Relaxed surfaces of HfGe2N4 (P4122)

Miller indices refer to the conventional cell with roughly a = 6.0 Å, c = 8.4 Å. A slab's termination, or an adsorbate's site, needn't be the most stable one. Unless it was free, the lattice is the bulk crystal's, which may come from another functional.

A (110) slab (24 Ge, 12 Hf and 48 N atoms), relaxed in r2SCAN:
84
Lattice="8.4525 0 0 0 8.565 0 0 0 27.8474" pbc="T T F"
Ge 1.414 5.497 7.048
N 8.302 5.164 7.907
N 3.105 6.4 8.425
N 6.235 7.511 8.439
N 0.126 0.986 8.495
Hf 8.3 3.11 8.525
Hf 6.221 5.336 8.548
N 4.053 5.266 8.649
N 1.992 3.186 8.711
Ge 4.457 7.619 8.747
N 3.431 0.53 8.814
N 6.339 3.335 8.831
Ge 1.861 1.391 9.007
Ge 7.391 8.525 9.536
Ge 3.112 4.167 9.796
Hf 2.208 7.386 10.38
N 0.029 7.295 10.58
Hf 4.221 1.084 10.721
N 6.353 1.085 10.714
Ge 6.321 3.291 10.728
N 8.329 3.313 10.719
N 6.459 5.296 10.704
N 4.325 7.448 10.721
N 1.976 1.063 10.845
N 1.967 5.321 10.834
N 4.326 3.204 10.871
Ge 8.413 5.246 10.955
Ge 5.329 6.371 11.848
Ge 1.021 2.247 11.886
N 2.195 7.375 12.718
Hf 0.08 7.548 12.733
N 4.18 1.117 12.837
Ge 4.225 3.286 12.828
N 6.24 3.273 12.786
N 2.214 3.356 12.846
N 0.092 5.357 12.841
Hf 6.326 1.131 12.874
N 4.169 5.261 12.891
Ge 2.179 5.398 12.876
N 0.016 1.103 12.99
N 6.374 7.481 12.958
Ge 3.158 8.523 13.893
Ge 7.384 4.324 13.955
N 4.242 3.179 14.857
N 2.148 5.366 14.889
N 6.44 0.927 15.002
Ge 8.451 0.997 15.019
Hf 2.1 3.152 14.973
N 8.406 3.165 15.01
Ge 6.405 7.45 14.972
N 4.318 7.49 15.006
N 8.396 7.587 14.957
N 2.014 1.01 15.062
Hf 4.306 5.3 15.114
N 6.421 5.473 15.13
Ge 5.247 2.035 15.962
Ge 1.103 6.477 16
Ge 4.186 7.602 16.893
N 0.1 1.079 16.977
N 6.203 3.22 17.002
N 6.193 7.526 17.013
Ge 2.095 0.991 17.119
N 4.103 0.97 17.129
N 2.126 3.197 17.134
Hf 8.447 3.198 17.127
N 0.099 5.399 17.127
N 2.232 7.552 17.143
N 4.256 5.552 17.268
Hf 6.434 5.461 17.467
Ge 7.338 0.115 18.052
Ge 3.165 4.322 18.312
Ge 6.088 2.892 18.841
N 2.113 0.947 19.016
N 7.657 3.753 19.033
N 6.218 1.096 19.137
Ge 0.231 5.228 19.101
N 8.279 7.581 19.198
Hf 4.074 1.172 19.322
Hf 1.995 7.511 19.299
N 4.352 3.296 19.352
N 2.009 5.337 19.408
N 7.331 6.448 19.423
N 4.076 7.684 19.941
Ge 5.64 7.35 20.8

A (110) slab (24 Ge, 12 Hf and 48 N atoms), relaxed in r2SCAN with the first 28 atoms held:
84
Lattice="8.4525 0 0 0 8.565 0 0 0 26.8974" pbc="T T F"
Ge 7.396 4.282 11.782
Ge 3.17 0 11.854
N 4.264 3.218 12.804
N 2.076 5.347 12.804
Ge 0 1.028 12.931
N 6.454 0.982 12.927
N 8.415 3.127 12.895
Hf 2.113 3.174 12.851
Hf 4.226 5.391 12.851
N 6.377 5.438 12.895
Ge 6.339 7.537 12.931
N 8.338 7.583 12.927
N 1.999 1.032 12.977
N 4.341 7.533 12.977
Ge 5.283 2.106 13.959
Ge 1.057 6.459 13.959
N 0.114 1.032 14.941
N 6.225 7.533 14.941
Ge 2.113 1.028 14.988
N 4.112 0.982 14.992
N 2.151 3.127 15.024
N 4.189 5.438 15.024
Ge 4.226 7.537 14.988
N 2.227 7.583 14.992
Hf 0 3.174 15.068
N 6.302 3.218 15.115
N 0.037 5.347 15.115
Hf 6.339 5.391 15.068
Ge 7.396 0 7.548
Ge 3.17 4.282 7.595
N 2.077 1.045 8.533
N 4.263 7.52 8.533
Hf 4.171 1.068 8.638
N 6.327 1.271 8.597
N 8.324 3.333 8.586
N 6.468 5.232 8.586
N 0.013 7.294 8.597
Hf 2.168 7.497 8.638
N 4.384 3.254 8.694
N 1.955 5.311 8.694
Ge 6.42 3.333 8.806
Ge 8.372 5.232 8.806
Ge 1.04 2.196 9.591
Ge 5.299 6.369 9.591
N 4.183 1.143 10.711
N 2.225 3.297 10.697
Ge 4.223 3.27 10.694
N 6.233 3.253 10.721
N 0.107 5.312 10.721
Ge 2.116 5.295 10.694
N 4.115 5.268 10.697
N 2.156 7.422 10.711
N 0.031 1.06 10.795
Hf 6.364 1.097 10.767
N 6.308 7.505 10.795
Hf 8.428 7.468 10.767
Ge 3.17 4.282 16.027
Ge 7.396 0 16.054
N 4.294 3.258 17.08
N 2.045 5.307 17.08
N 2.13 1.055 17.164
Hf 4.262 1.08 17.169
N 6.417 1.138 17.164
Ge 6.325 3.218 17.188
Ge 0.014 5.347 17.188
N 8.375 7.427 17.164
Hf 2.078 7.485 17.169
N 4.209 7.51 17.164
N 8.334 3.334 17.26
N 6.458 5.231 17.26
Ge 1.093 2.202 18.316
Ge 5.246 6.363 18.316
Ge 4.078 3.455 18.96
Ge 2.261 5.11 18.96
N 5.921 2.992 19.171
N 0.419 5.573 19.171
N 0.142 1.009 19.331
Hf 6.527 1.042 19.312
N 4.644 1.732 19.288
N 2.239 3.304 19.286
N 4.1 5.261 19.286
N 1.695 6.833 19.288
Hf 8.265 7.523 19.312
N 6.197 7.556 19.331

A (001) slab (16 Ge, 8 Hf and 32 N atoms), relaxed in r2SCAN with the first 28 atoms held:
56
Lattice="6.0563 0 0 0 6.0563 0 0 0 30.9627" pbc="T T F"
Ge 1.539 4.517 11.726
N 3.064 1.604 12.669
N 5.992 4.487 12.745
Hf 4.488 0 12.783
N 5.992 1.57 12.82
Ge 4.482 3.028 12.783
N 3.064 4.452 12.897
Ge 1.539 1.539 13.839
N 4.452 3.064 14.782
Hf 0 4.488 14.896
Ge 3.028 4.482 14.896
N 1.57 5.992 14.859
N 4.487 5.992 14.933
N 1.604 3.064 15.01
Ge 4.517 1.539 15.952
N 2.992 4.452 16.895
Hf 1.568 0 17.009
N 0.065 1.57 16.972
Ge 1.574 3.028 17.009
N 0.065 4.487 17.046
N 2.992 1.604 17.123
Ge 4.517 4.517 18.066
N 1.604 2.992 19.008
N 4.487 0.065 19.085
Hf 0 1.568 19.122
Ge 3.028 1.574 19.122
N 1.57 0.065 19.16
N 4.452 2.992 19.236
Ge 4.529 2.041 7.562
N 0.206 1.678 8.486
N 2.997 4.482 8.453
Hf 1.55 5.958 8.542
N 0.076 4.537 8.624
N 2.955 1.659 8.676
Ge 1.56 3.155 8.763
Ge 4.504 4.525 9.59
N 1.572 0.042 10.64
N 4.477 0.078 10.621
Hf 6.021 1.557 10.636
N 1.583 2.992 10.647
Ge 3.012 1.551 10.665
N 4.447 2.988 10.781
Ge 1.497 4.525 20.102
N 3.006 4.514 21.132
N 3.115 1.625 21.167
Ge 4.551 3.097 21.21
N 6.031 4.502 21.227
N 5.946 1.586 21.309
Hf 4.519 6.045 21.292
Ge 1.555 1.519 22.295
Ge 2.686 4.43 22.952
N 4.384 3.477 23.174
N 1.486 5.966 23.237
N 1.538 3.002 23.397
N 4.312 5.211 23.373
Hf 0.148 4.474 23.458

A (102) slab (24 Ge, 12 Hf and 48 N atoms), relaxed in r2SCAN with the first 28 atoms held:
84
Lattice="6.0563 0 0 0 14.7703 0 0 0 24.7437" pbc="T T F"
Ge 4.517 0.528 11.019
Ge 1.574 2.354 11.033
Ge 4.517 4.179 11.048
N 1.57 6.121 11.027
N 4.487 6.078 10.966
Ge 4.482 9.739 11.033
N 1.57 13.357 11.04
N 4.487 13.4 11.101
N 0.065 1.136 11.837
N 3.064 8.505 11.755
N 2.992 1.251 11.942
N 5.992 8.564 11.899
Hf 0 12.146 11.931
Ge 3.028 12.141 11.934
N 1.604 3.468 12.693
N 4.452 10.912 12.652
Ge 1.539 5.389 12.781
Hf 4.488 7.256 12.766
Ge 1.539 9.123 12.752
N 1.604 11.043 12.84
Hf 1.568 14.641 12.766
N 4.452 3.599 12.88
Hf 0 2.365 13.602
Ge 3.028 2.371 13.598
N 5.992 5.947 13.634
N 2.992 13.26 13.59
N 0.065 13.375 13.695
N 3.064 6.006 13.778
Ge 1.925 7.668 7.381
Ge 4.526 8.718 7.636
N 2.836 10.226 7.612
N 1.654 3.338 7.734
N 4.474 3.56 7.679
N 3.901 10.733 7.734
Ge 4.545 14.745 7.698
Ge 4.479 5.307 7.978
Hf 6.03 2.325 8.285
N 6.014 6.134 8.336
N 3.113 13.594 8.339
N 2.958 6.255 8.416
N 6.03 13.625 8.479
Ge 3.088 2.481 8.664
Hf 1.459 4.798 9.105
Hf 4.564 12.415 9.146
N 1.616 8.467 9.183
N 4.468 1.2 9.274
Ge 1.593 14.137 9.272
N 1.628 1.257 9.366
N 4.432 8.496 9.523
Ge 1.586 10.295 9.574
N 0.034 3.539 10.138
Hf 0.074 7.32 10.118
N 5.997 10.914 10.111
N 2.968 3.571 10.193
Ge 3.038 7.238 10.225
N 3.129 11.016 10.338
N 1.612 1.188 14.448
Ge 4.507 14.01 14.362
N 4.507 1.122 14.482
Ge 4.474 10.323 14.503
Ge 4.557 4.8 14.555
N 1.515 8.403 14.573
Ge 1.433 12.19 14.573
N 4.418 8.459 14.668
N 3.193 3.488 15.25
Ge 2.966 7.05 15.302
N 0.013 10.943 15.298
N 6.037 3.551 15.451
N 2.992 11.037 15.513
Hf 0.006 7.145 15.639
Ge 1.617 4.289 15.792
N 4.406 6.047 15.982
Hf 1.377 9.82 16.125
N 4.53 13.398 16.057
Ge 1.746 0.604 16.235
N 1.605 6.008 16.259
N 1.592 13.296 16.274
Hf 4.572 1.967 16.409
Ge 3.239 12.372 16.947
N 0.104 0.771 17.11
N 3.057 1.135 17.269
N 0.225 8.383 17.414
Hf 5.89 13.63 17.373
N 0.519 9.344 18.078

A (100) slab (16 Ge, 8 Hf and 32 N atoms), relaxed in r2SCAN:
56
Lattice="6.0563 0 0 0 8.4525 0 0 0 27.1127" pbc="T T F"
Ge 3.714 3.571 6.706
N 4.781 2.238 7.437
N 2.355 2.971 8.094
Ge 3.616 1.639 8.747
Hf 0.375 2.279 8.71
N 2.924 4.181 8.764
N 3.12 8.352 8.931
N 0.088 0.054 8.959
N 0.011 4.347 8.978
Ge 1.506 5.142 9.415
Ge 4.687 7.598 9.382
Hf 1.548 0.103 10.441
N 4.505 2.071 10.366
Hf 4.54 4.165 10.38
N 1.459 2.134 10.575
N 4.498 6.308 10.626
N 1.61 6.356 10.706
Ge 4.514 1.044 12.036
Ge 1.51 3.167 12.083
N 5.93 4.175 12.075
N 3.073 4.346 12.077
Ge 3.044 6.341 12.141
N 2.982 8.325 12.136
N 0.027 8.45 12.098
Hf 0.016 6.348 12.175
N 4.44 2.208 13.543
Ge 4.45 4.214 13.515
N 4.447 6.22 13.525
N 1.609 1.994 13.588
N 1.617 6.434 13.57
Ge 1.607 8.44 13.598
Hf 6.04 2.121 14.938
N 2.983 0.12 15.036
Ge 3.012 2.115 14.972
N 3.074 4.098 14.977
N 6.03 4.224 15.015
Ge 4.546 7.393 15.03
N 0.126 8.401 15.038
Ge 1.542 5.27 15.077
N 4.447 2.13 16.406
N 1.558 2.082 16.487
N 4.597 6.36 16.538
Hf 4.508 4.329 16.671
N 1.552 6.297 16.747
Hf 1.516 8.392 16.732
Ge 4.55 0.916 17.698
Ge 1.369 3.372 17.73
N 6.045 0.121 18.135
N 2.936 4.126 18.182
N 5.969 4.28 18.153
N 3.133 8.408 18.348
Ge 2.44 5.866 18.365
Hf 5.681 6.506 18.402
N 3.702 7.198 19.019
N 1.276 6.464 19.676
Ge 2.343 7.798 20.407

A (111) slab (24 Ge, 12 Hf and 48 N atoms), relaxed in r2SCAN with the first 34 atoms held:
84
Lattice="8.565 0 0 4.2825 9.4755 0 0 0 26.4554" pbc="T T F"
Ge 5.311 2.249 11.335
N 7.409 2.298 11.32
N 5.438 7.042 11.309
Ge 7.537 7.025 11.26
N 9.547 7.125 11.315
N 3.301 2.353 11.383
Ge 2.177 0.841 11.775
N 5.264 4.034 12.235
N 9.721 4.117 12.241
N 7.583 8.806 12.167
Ge 9.593 8.91 12.215
N 11.692 8.86 12.23
Ge 3.254 4.134 12.291
Ge 4.282 7.448 12.762
N 5.315 1.238 13.077
N 7.501 6.043 13.115
Hf 7.456 1.283 13.242
N 3.25 5.896 13.235
Hf 9.674 6.055 13.174
N 1.064 1.228 13.267
Ge 6.388 4.611 13.685
N 3.25 3.327 14.135
Hf 7.456 7.94 14.129
N 9.629 7.995 14.104
Hf 9.674 3.168 14.197
N 7.501 3.18 14.255
N 5.315 7.985 14.294
Ge 4.282 1.775 14.608
N 3.127 0.363 15.14
Ge 3.254 5.089 15.08
N 9.721 5.106 15.129
N 5.264 5.189 15.135
Ge 1.028 0.313 15.156
N 7.583 0.417 15.204
N 2.651 3.923 7.164
N 7.787 4.352 7.474
Ge 9.652 4.447 7.729
Ge 6.98 2.945 8.239
N 7.885 1.373 8.345
N 2.918 1.234 8.421
N 9.485 6.15 8.402
Ge 7.622 5.961 8.619
N 5.772 6.12 8.553
Ge 1.11 1.556 8.914
Hf 3.333 3.306 8.88
N 5.455 3.157 9.229
Ge 3.842 0.04 9.378
N 9.687 3.316 9.424
Hf 5.217 7.841 9.363
N 11.739 7.928 9.363
N 7.476 7.876 9.452
Ge 10.646 6.538 9.824
Hf 7.366 0.298 10.172
N 1.026 0.388 10.348
N 3.26 5.091 10.289
Hf 5.363 5.066 10.331
N 5.278 0.489 10.436
N 7.565 5.225 10.398
Ge 8.576 3.724 10.893
Ge 10.678 8.451 15.592
N 0.995 2.098 16.011
Ge 7.44 2.239 16.012
N 3.182 6.946 15.963
N 5.413 2.209 16.114
Ge 5.288 6.964 16.098
N 7.441 6.977 16.159
Ge 8.556 5.483 16.554
N 5.384 8.793 16.845
N 7.476 4.016 16.883
N 3.21 4.218 16.977
Hf 7.557 8.965 17.029
Hf 5.355 4.309 17.245
N 9.701 8.836 17.154
Ge 2.122 2.729 17.438
Hf 2.894 6.141 17.819
N 7.667 1.396 17.909
N 4.945 6.165 17.87
N 3.257 1.352 18.024
Hf 5.356 1.363 18.023
Ge 12.697 9.183 18.224
N 9.593 5.211 18.279
Ge 7.74 3.172 18.569
N 9.55 3.859 18.682
N 5.916 3.154 18.945

A (103) slab (32 Ge, 16 Hf and 64 N atoms), relaxed in r2SCAN with the first 46 atoms held:
112
Lattice="6.0563 0 0 0 20.0389 0 0 0 25.4172" pbc="T T F"
Ge 4.482 2.602 10.751
Hf 1.568 12.622 10.751
N 3.064 1.263 11.248
N 2.992 11.119 11.324
N 1.604 16.178 11.301
N 5.992 1.296 11.4
N 1.57 6.165 11.383
N 0.065 11.214 11.447
N 4.487 6.197 11.45
N 4.452 16.275 11.508
Ge 4.517 8.081 11.698
Ge 1.539 18.054 11.719
Ge 1.574 9.876 12.028
Hf 0 14.935 12.005
Ge 3.028 14.94 12.003
Hf 4.488 19.896 12.028
Hf 0 4.818 12.051
Ge 3.028 4.812 12.053
Ge 1.539 1.698 12.337
Ge 4.517 11.672 12.358
N 4.452 3.478 12.548
N 0.065 8.538 12.609
N 4.487 13.556 12.605
N 2.992 8.633 12.732
N 1.57 13.587 12.673
N 5.992 18.457 12.656
N 1.604 3.574 12.755
N 3.064 18.49 12.808
Hf 1.568 7.131 13.305
Ge 4.482 17.15 13.305
N 3.064 15.81 13.802
N 1.57 0.674 13.937
N 2.992 5.628 13.878
N 1.604 10.687 13.855
N 4.487 0.705 14.005
N 0.065 5.723 14.001
N 5.992 15.843 13.954
N 4.452 10.783 14.063
Ge 4.517 2.589 14.253
Ge 1.539 12.563 14.274
Ge 1.574 4.385 14.582
Hf 0 9.444 14.56
Ge 3.028 9.449 14.557
Hf 4.488 14.404 14.582
Hf 0 19.365 14.605
Ge 3.028 19.36 14.608
N 0.687 18.982 6.35
N 0.272 19.689 7.186
Hf 1.436 17.957 8.245
Ge 4.58 8.088 8.308
N 3.109 6.822 8.729
N 2.943 16.674 8.731
N 1.581 1.677 8.789
N 6.017 6.828 8.906
N 4.516 11.749 8.933
N 0.056 16.725 8.88
N 1.662 11.455 9.002
N 4.375 1.62 9.076
Hf 6.011 0.508 9.293
Hf 4.542 5.57 9.419
Hf 6.027 10.426 9.392
Ge 4.543 13.425 9.471
Ge 1.556 15.574 9.532
Ge 2.945 0.505 9.564
Ge 1.546 3.28 9.574
Ge 3.054 10.364 9.639
Ge 1.586 7.216 9.752
Ge 4.458 17.155 9.772
N 4.446 19.028 9.914
N 5.963 3.917 10.042
N 0.138 14.111 9.951
N 1.534 19.073 10
N 4.48 9.033 10.053
N 2.975 14.176 10.133
N 3.111 3.974 10.235
N 1.608 9.063 10.156
Ge 4.513 6.147 14.852
Ge 1.547 16.188 14.969
N 4.421 18.058 15
N 2.986 3.049 15.199
N 0.044 3.141 15.214
N 4.496 8.014 15.193
N 1.564 8.15 15.16
N 3.051 12.953 15.211
N 6.017 12.964 15.256
N 1.576 18.065 15.419
Ge 4.516 11.623 15.972
Hf 1.402 1.757 16.09
N 1.702 5.198 16.3
N 3.131 10.268 16.386
N 4.79 15.457 16.449
N 2.955 0.161 16.489
N 4.446 5.258 16.47
N 1.689 15.134 16.549
N 6.049 0.208 16.612
N 5.918 10.234 16.637
Ge 1.579 7.031 16.742
Ge 4.317 17.164 16.752
Ge 3.139 3.879 16.911
Ge 2.781 13.624 16.945
Ge 4.498 1.022 17.113
Ge 1.526 10.892 17.067
Hf 6.045 13.958 17.186
Hf 0.05 4.339 17.334
Hf 4.561 8.27 17.259
Ge 1.682 18.805 17.285
N 4.351 12.829 17.478
N 4.592 2.741 17.633
N 5.999 6.774 17.624
N 1.662 2.98 17.676
N 2.85 7.596 17.846
N 1.474 12.543 17.769
